Relaxed structures: amorphous Hf43Si39Al18 oxide

A learned potential made each cell by melting and quenching, and DFT then relaxed it at 0 K.

A cell of the glass, with its volume free (Al6Hf15O65Si13), relaxed in r2SCAN+rVV10:
99
Lattice="10.8499 0 0 0 10.8499 0 0 0 10.8499" pbc="T T T"
Si 8.896 0.534 0.021
O 3.871 1.428 0.025
O 9.718 1.975 0.112
O 6.178 5.292 0.107
O 2.571 7.666 0.055
Si 6.288 8.767 0.11
Si 5.051 4.115 0.18
O 9.536 6.901 0.372
O 3.408 4.276 0.456
O 5.384 9.893 0.752
Hf 5.673 0.994 0.925
O 0.44 8.656 0.901
Hf 2.339 2.591 1.055
O 5.693 2.998 1.073
O 8.841 4.316 1.119
Hf 7.84 5.989 1.104
O 7.365 8.135 1.159
Si 9.838 3.095 1.359
O 0.574 3.407 1.371
O 9.227 10.521 1.411
Hf 9.481 8.417 1.785
Hf 2.203 8.087 2.017
O 9.344 2.219 2.619
O 3.768 6.947 2.574
O 6.385 6.202 2.716
O 2.487 9.867 2.657
O 6.037 0.777 2.828
O 0.808 6.841 2.784
O 8.724 6.86 2.818
O 2.888 1.967 2.946
Si 4.844 5.982 3.212
O 4.592 4.371 3.287
Hf 9.699 0.471 3.405
O 1.9 4.513 3.57
O 9.874 9.224 3.641
Al 2.32 0.353 3.747
Al 3.202 3.478 3.9
Si 0.829 5.645 3.914
O 0.628 0.687 3.997
Al 7.488 6.91 4.067
Si 6.616 1.312 4.196
O 10.204 4.945 4.152
O 6.672 2.882 4.349
O 8.002 0.466 4.582
O 5.104 6.18 4.83
O 6.75 8.306 4.894
O 7.665 5.327 5.022
O 3.237 0.065 5.176
O 1.112 6.4 5.307
Al 10.138 8.594 5.266
O 5.768 0.675 5.448
Hf 5.785 4.264 5.448
Si 9.286 5.481 5.379
O 9.245 7.112 5.405
O 3.764 3.362 5.583
O 3.542 7.907 6.006
Si 4.415 0.098 6.228
O 0.848 3.038 6.195
O 0.744 8.816 6.207
Hf 5.444 7.57 6.334
Hf 7.295 10.105 6.293
O 9.316 9.77 6.395
O 9.073 2.341 6.677
Al 2.429 3.42 6.806
O 9.725 4.812 6.79
O 5.255 9.625 6.765
Hf 2.014 7.216 6.863
O 6.532 3.271 7.025
Si 10.363 3.291 7.067
O 2.431 5.161 7.226
O 5.842 5.703 7.158
O 7.272 8.242 7.393
O 4.037 0.971 7.509
O 7.357 0.709 7.641
Si 7.725 2.279 7.621
Hf 10.772 9.687 7.889
O 1.067 0.445 8.296
O 2.636 2.974 8.532
O 10.648 3.012 8.615
O 3.485 6.948 8.616
O 1.198 8.257 8.571
Hf 6.693 4.776 8.738
Si 7.999 7.955 8.816
O 9.622 8.186 8.831
O 7.85 3.156 8.999
Hf 2.947 0.78 9.15
Hf 2.849 4.923 9.169
O 7.732 6.426 9.296
O 4.887 4.085 9.368
O 3.444 9.677 9.36
O 9.744 0.066 9.538
Al 0.057 1.545 9.482
Si 3.664 8.126 9.766
O 7.343 9.121 9.754
O 1.134 5.551 9.861
Hf 0.382 7.319 10.184
O 5.177 7.771 10.287
O 1.435 1.425 10.586
O 7.348 0.832 10.771

A cell of the glass, with its volume free (Al6Hf15O67Si14), relaxed in r2SCAN+rVV10:
102
Lattice="10.7951 0 0 0 10.7951 0 0 0 10.7951" pbc="T T T"
O 8.594 3.391 0
O 9.763 9.668 0.006
O 5.607 6.16 0.13
O 0.154 7.301 0.524
O 3.931 3.663 0.586
O 8.847 6.039 0.551
Si 10.611 0.078 0.722
O 6.352 0.771 0.738
Al 10.275 3.372 0.652
Al 1.908 7.272 0.674
O 5.657 8.785 0.71
O 9.701 1.442 0.841
Al 5.396 4.576 0.934
O 2.498 8.92 0.874
O 1.145 3.055 1.198
Hf 8.854 8.068 1.202
Hf 7.672 2.155 1.432
Al 5.5 7.202 1.679
O 3.967 1.269 1.946
O 6.828 4.001 1.876
O 2.291 6.213 1.965
Hf 4.719 10.041 1.971
O 7.196 7.068 2.125
O 0.316 10.44 2.22
O 9.731 3.925 2.296
O 4.768 5.578 2.356
O 8.409 9.533 2.438
Hf 8.238 5.362 2.577
O 4.407 8.17 2.789
O 9.677 7.044 2.852
Si 3.259 5.472 3.025
O 2.696 3.99 3.321
O 6.12 10.316 3.289
O 7.658 2.044 3.391
Si 3.346 1.203 3.454
Hf 0.733 3.555 3.461
Si 0.446 0.439 3.615
O 1.734 1.499 3.567
O 10.123 1.637 3.647
O 3.338 10.349 3.661
Si 7.518 9.677 3.787
Si 10.774 6.895 4.015
O 0.482 5.409 4.056
O 1.14 8.056 4.066
O 3.272 6.352 4.424
Hf 3.174 8.401 4.41
Si 8.695 1.473 4.466
O 4.24 1.928 4.536
O 8.08 5.451 4.514
O 7.301 8.382 4.735
O 8.373 10.722 4.732
O 0.281 10.388 4.918
O 4.964 4.487 5.162
O 0.391 3.172 5.422
O 10.093 7.383 5.486
Si 4.592 3.014 5.689
Al 0.371 8.844 5.692
O 4.554 8.02 5.814
O 8.822 2.136 5.962
O 2.121 8.982 6.247
Hf 4.373 6.005 6.268
Hf 8.424 6.212 6.25
O 6.208 10.574 6.34
Hf 6.344 8.69 6.491
O 5.825 2.517 6.567
O 3.283 3.22 6.634
Si 10.039 3.184 6.567
O 9.39 4.635 6.832
O 6.396 6.435 6.849
O 2.546 6.164 7.183
O 8.196 8.091 7.308
O 2.057 0.6 7.388
Hf 6.934 1.226 7.49
O 0.092 9.435 7.503
Si 1.731 9.852 7.582
Hf 1.992 2.505 7.903
O 0.014 2.634 7.888
O 7.979 2.632 8.439
O 4.566 5.747 8.459
O 5.63 8.59 8.535
Si 2.907 5.804 8.718
O 7.9 10.449 8.713
Hf 9.268 8.874 8.773
O 5.597 0.927 8.99
O 7.575 5.197 9.001
O 9.949 6.972 9.025
O 2.343 9.344 8.987
O 2.324 4.318 9.1
Hf 6.292 6.695 9.126
Si 7.593 3.687 9.541
O 2.802 2.056 9.749
Hf 6.287 9.914 9.886
O 2.554 6.716 9.967
O 7.715 8.218 10.127
O 6.148 3.327 10.333
O 0.08 4.69 10.379
Si 10.191 6.136 10.394
Si 2.483 9.996 10.466
Hf 4.634 1.82 10.601
O 4.012 10.594 10.642
O 1.199 0.21 10.654
Al 2.288 3.552 10.752

A cell of the glass, with its volume free (Al6Hf14O63Si13), relaxed in r2SCAN+rVV10:
96
Lattice="10.786 0 0 0 10.786 0 0 0 10.786" pbc="T T T"
Hf 10.521 8.048 0.307
O 8.507 8.558 0.3
O 0.933 9.735 0.255
O 10.435 2.717 0.505
O 1.615 7.157 0.522
O 4.055 10.019 0.63
O 5.47 4.327 0.81
O 1.89 1.146 0.865
Si 3.934 4.719 0.97
O 2.816 3.601 1.367
O 5.668 8.049 1.37
Al 2.266 10.207 1.371
O 7.792 6.139 1.534
Al 7.419 7.901 1.537
O 6.732 1.812 1.611
Hf 7.16 3.684 1.666
O 9.939 0.689 1.882
Si 4.648 9.139 1.884
Si 2.352 2.229 2.003
Si 10.155 2.352 2.068
O 3.772 5.782 2.244
O 10.349 8.654 2.233
O 3.141 8.783 2.387
O 3.655 1.491 2.606
O 8.968 3.216 2.636
O 0.869 2.603 2.836
Si 10.392 10.165 2.819
Hf 2.091 7.044 2.918
O 7.769 8.881 2.931
O 1.244 10.446 2.915
O 5.388 10.07 3.023
O 0.69 5.669 3.098
Hf 5.564 1.545 3.174
O 5.854 3.627 3.326
Si 6.819 9.701 3.875
Hf 4.64 5.098 4.188
O 7.156 0.441 4.292
O 2.857 3.779 4.392
O 9.962 10.457 4.367
Hf 0.871 4.349 4.479
O 3.091 6.391 4.537
O 1.522 8.302 4.516
O 5.908 6.473 4.805
O 2.508 1.089 4.872
Hf 1.289 10.38 5.041
O 5.175 1.649 5.154
O 9.965 3.775 5.275
O 6.48 8.993 5.261
Hf 3.476 2.459 5.832
O 4.811 4.147 6.015
Si 5.882 7.639 5.956
O 1.007 5.699 6.081
Al 9.529 0.168 6.175
O 8.531 1.769 6.186
O 7.449 4.18 6.228
Hf 2.453 7.514 6.172
O 0.292 1.077 6.267
O 4.338 7.878 6.339
Hf 6.594 0.806 6.428
Si 8.86 3.372 6.372
O 2.565 9.688 6.484
O 10.637 9.423 6.571
O 1.781 3.377 6.929
Si 6.072 3.958 7.094
O 5.086 10.523 7.097
O 8.16 10.352 7.244
O 6.648 7.435 7.346
Si 1.624 4.937 7.397
O 2.973 1.27 7.518
O 6.068 2.384 7.52
Si 3.552 10.498 7.524
O 2.946 5.873 7.606
Al 1.203 1.631 7.657
O 9.382 3.732 7.887
O 1.526 7.982 8.12
Si 0.441 9.215 8.064
O 5.772 4.946 8.29
O 0.83 10.737 8.583
Al 5.946 6.602 8.72
O 0.928 5.15 8.859
O 3.37 9.892 8.972
O 0.553 2.361 9.103
O 10.08 8.662 9.1
Hf 8.158 9.635 9.231
Hf 2.61 6.718 9.544
O 4.515 7.522 9.463
Hf 10.179 4.005 9.631
O 6.311 9.775 9.673
O 7.277 6.669 9.814
O 9.07 0.411 9.929
Al 4.7 9.288 9.856
O 3.402 5.18 10.326
Hf 0.139 0.801 10.386
O 9.841 6.071 10.509
O 8.231 4.193 10.63
Si 8.225 5.836 10.765

A cell of the glass, with its volume free (Al6Hf15O65Si13), relaxed in r2SCAN+rVV10:
99
Lattice="10.9672 0 0 0 10.9672 0 0 0 10.9672" pbc="T T T"
O 2.513 3.92 0.046
O 10.346 4.726 0.022
Hf 10.541 8.514 0.309
O 4.61 8.544 0.5
O 10.729 10.496 0.508
Hf 3.478 10.442 0.61
Si 8.985 5.369 0.709
O 2.874 1.335 0.883
O 5.131 6.012 0.921
O 0.074 2.019 1.135
Hf 4.958 1.971 1.131
O 9.419 6.846 1.275
Hf 1.814 2.956 1.642
O 0.772 7.436 1.717
Si 4.77 7.374 1.661
O 8.481 4.403 1.875
O 2.135 9.645 1.94
O 8.832 0.787 2.122
O 4.764 10.93 2.091
O 3.876 3.265 2.334
O 3.322 7.263 2.341
Hf 10.686 0.203 2.477
Si 1.983 8.117 2.494
O 10.128 9.155 2.692
O 6.196 2.213 2.829
O 5.85 7.809 2.765
O 1.288 4.424 2.859
Al 9.934 7.385 2.912
O 1.467 1.545 3.174
Al 8.199 4.653 3.557
Hf 7.834 1.264 3.735
O 8.481 6.554 3.728
Hf 4.966 3.542 3.939
O 6.442 4.966 3.87
Al 4.824 10.877 3.864
O 0.06 6.488 4.03
O 9.944 4.08 4.101
Si 0.393 4.86 4.076
O 1.832 8.207 4.188
O 3.884 5.241 4.308
O 10.082 0.751 4.37
O 3.923 1.432 4.399
Hf 6.674 7.088 4.365
O 6.474 10.915 4.396
Si 2.267 1.317 4.56
O 7.912 3.045 4.684
O 4.082 9.506 4.684
O 1.809 10.743 4.824
Si 2.566 9.378 5.131
O 7.103 8.724 5.303
O 0.978 4.861 5.587
Al 9.293 3.544 5.689
O 8.231 0.509 5.81
O 1.778 2.224 5.768
Hf 1.145 6.853 5.83
Si 4.106 5.584 5.85
Si 9.871 0.679 5.981
O 5.51 6.469 6.117
Si 7.097 10.185 6.07
O 8.823 5.086 6.255
O 4.555 4.034 6.355
O 10.082 2.239 6.556
O 2.934 6.305 6.627
O 2.04 8.769 6.565
O 5.727 10.678 6.832
O 10.499 7.169 6.87
O 10.943 10.873 6.906
Si 9.252 6.219 7.331
O 8.116 9.728 7.338
O 2.76 0.329 7.611
Hf 1.125 1.792 7.597
Al 6.341 6.427 7.71
O 7.922 7.042 7.67
Si 5.067 3.717 7.894
O 5.281 2.175 8.093
O 6.366 4.682 8.179
Hf 1.519 9.747 8.339
Hf 4.654 0.308 8.395
O 2.502 2.793 8.535
O 9.769 5.356 8.588
O 4.114 4.567 9.002
O 10.816 2.907 9.132
O 1.335 5.09 9.074
O 5.405 6.958 9.108
O 0.794 0.462 9.239
O 5.942 9.69 9.244
Hf 7.915 9.873 9.216
Si 2.587 4.104 9.445
Si 10.805 4.53 9.45
O 3.356 9.527 9.423
O 8.594 0.677 9.745
O 0.755 8.545 9.687
Al 4.808 8.466 9.712
O 8.878 8.572 10.258
Hf 10.339 1.241 10.405
Hf 5.945 5.12 10.366
O 4.794 0.662 10.455
O 7.817 5.548 10.579
O 5.814 3.287 10.953

A cell of the glass, with its volume free (Al6Hf14O63Si13), relaxed in r2SCAN+rVV10:
96
Lattice="10.6734 0 0 0 10.6734 0 0 0 10.6734" pbc="T T T"
O 7.05 0.452 0.243
Si 8.328 4.684 0.271
O 4.414 6.657 0.286
O 9.904 4.601 0.423
Hf 3.635 4.513 0.525
O 3.12 0.838 0.652
Hf 5.2 1.084 0.869
Si 10.009 8.768 0.914
O 0.924 8.486 1.101
O 9.383 1.91 1.158
Al 1.676 1.699 1.319
O 1.909 3.426 1.25
O 4.69 2.958 1.449
O 9.107 7.532 1.507
Al 0.549 4.553 1.592
O 7.452 5.237 1.558
O 9.547 10.029 1.803
Al 4.351 6.913 1.998
O 1.314 6.044 2.057
Si 9.944 0.853 2.227
O 5.3 10.311 2.175
O 6.726 2.017 2.33
Si 1.476 7.592 2.315
O 5.833 7.758 2.323
O 4.375 5.228 2.385
O 0.79 1.093 2.667
O 3.065 7.894 2.652
Hf 7.756 6.983 2.835
Hf 5.82 3.871 2.995
O 10.419 4.004 3.032
Si 5.775 9.194 3.2
O 9.074 1.198 3.611
Si 7.503 1.672 3.702
O 0.843 8.28 3.655
O 7.292 8.932 3.788
O 6.479 5.668 4.131
O 7.724 3.163 4.326
O 8.984 6.681 4.319
O 4.719 9.135 4.398
O 5.007 2.974 4.471
O 6.64 0.654 4.642
Hf 9.85 3.188 4.596
Hf 2.97 8.355 4.892
O 2.751 6.365 5
Si 0.28 8.863 5.106
O 9.467 9.361 5.202
O 0.67 2.313 5.407
O 1.587 9.685 5.548
Si 6.378 5.91 5.745
Si 9.752 6.486 5.693
O 10.063 4.871 5.848
O 0.362 7.426 5.917
Hf 7.613 9.747 5.85
Hf 5.284 1.677 5.966
O 6.474 7.532 6.125
Si 3.151 5.402 6.234
O 2.921 3.828 6.298
O 4.786 5.783 6.31
O 8.508 0.812 6.403
O 3.48 0.978 6.404
O 7.194 4.913 6.714
O 3.741 8.475 6.745
Hf 1.791 2.269 7.015
O 8.937 6.679 7.092
O 5.941 10.542 7.084
Al 5.097 7.466 7.324
O 5.8 2.717 7.484
O 2.54 6.04 7.63
Si 9.254 1.405 7.693
O 0.161 1.275 7.777
O 8.816 2.999 7.792
O 8.05 9.074 7.779
Hf 9.57 4.777 7.87
Hf 3.854 10.256 7.966
O 0.83 4.051 8.099
Hf 6.347 4.234 8.567
O 5.734 6.26 8.555
O 2.679 1.361 8.71
Si 1.464 5.488 8.723
O 5.143 8.666 8.731
O 0.035 6.309 8.818
Hf 8.8 7.623 8.95
O 8.461 0.835 9.021
Hf 6.788 10.104 9.125
O 2.511 9.645 9.341
O 5.023 0.385 9.539
O 8.162 5.528 9.46
O 4.776 4.028 9.702
Si 2.16 0.42 9.948
Al 5.568 7.37 9.887
O 9.784 8.92 10.003
O 2.116 5.286 10.142
O 7.145 8.178 10.109
O 7.563 3.325 10.319
O 0.806 0.91 10.632
Al 8.257 1.669 10.582

A cell of the glass, with its volume free (Al6Hf14O63Si13), relaxed in r2SCAN+rVV10:
96
Lattice="10.6947 0 0 0 10.6947 0 0 0 10.6947" pbc="T T T"
O 5.731 0.653 0.053
Hf 7.597 4.5 0.053
Si 1.785 3.238 0.422
Si 8.892 9.924 0.368
O 6.096 8.506 0.506
O 7.874 6.413 0.637
Al 4.677 3.599 0.739
O 1.213 1.704 0.796
O 0.314 7.612 0.794
O 9.045 3.541 0.922
O 10.125 0.072 1.097
Si 7.112 7.622 1.345
O 3.987 10.096 1.337
Si 4.973 0.704 1.532
O 6.202 4.271 1.538
O 3.862 5.122 1.547
Hf 1.98 6.095 1.61
O 8.344 8.894 1.576
O 4.302 2.165 1.679
O 1.612 4.099 1.748
Si 0.709 0.647 2.003
O 2.952 7.597 2.36
O 1.555 10.105 2.479
O 6.177 7.072 2.59
Al 3.103 9.284 2.624
Hf 10.024 7.873 2.689
O 5.791 0.343 2.885
Hf 5.181 5.236 3.033
O 0.027 1.529 3.146
O 0.528 6.309 3.15
O 8.567 6.847 3.253
O 10.405 3.967 4.078
O 2.044 2.526 4.346
O 6.881 4.89 4.288
O 10.285 8.897 4.337
O 3.743 9.626 4.35
Si 0.423 2.535 4.362
Al 5.14 0.187 4.478
Si 0.282 5.41 4.536
Hf 7 6.905 4.543
O 4.291 4.031 4.558
O 4.901 6.51 4.636
O 7.144 2.249 4.815
O 7.628 8.744 4.876
O 8.901 0.258 4.974
O 1.769 5.13 5.071
O 4.283 1.479 5.17
Si 3.385 2.762 5.188
Si 9.102 9.378 5.312
O 10.001 6.186 5.574
Si 7.652 1 5.656
O 2.671 7.483 5.749
O 10.646 2.072 5.822
Si 3.478 8.853 5.842
O 6.378 10.684 5.752
Hf 6.57 3.767 5.894
Hf 3.444 5.677 5.893
O 4.988 8.618 6.345
O 3.215 3.367 6.71
O 8.32 4.136 6.677
O 7.279 6.791 6.662
O 8.952 9.066 6.901
O 5.261 5.149 7.05
O 2.608 9.699 6.958
Hf 6.831 8.988 7.055
O 8.051 1.394 7.197
Hf 9.741 2.629 7.449
Hf 9.138 5.897 7.373
O 5.73 2.624 7.556
O 10.589 4.489 7.743
O 2.652 5.481 8
Al 6.229 6.259 8.247
Hf 4.319 3.789 8.407
O 6.292 10.427 8.438
Si 2.555 9.478 8.576
O 6.156 7.968 8.662
O 10.569 1.526 8.812
O 7.699 5.501 8.874
O 10.522 6.676 8.937
Al 1 5.189 8.962
O 3.557 8.188 9.026
Hf 6.772 1.603 9.066
O 1.14 8.991 9.207
O 8.359 2.9 9.286
Al 3.391 6.492 9.286
O 3.407 10.613 9.301
O 4.901 5.638 9.423
Hf 5.117 9.514 9.834
Si 0.045 8.007 9.897
O 9.371 8.901 9.916
O 5.776 3.251 9.985
O 0.67 3.751 10.042
O 3.209 3.359 10.261
O 2.025 6.086 10.286
O 8.239 0.549 10.399
Hf 9.806 2.05 10.541
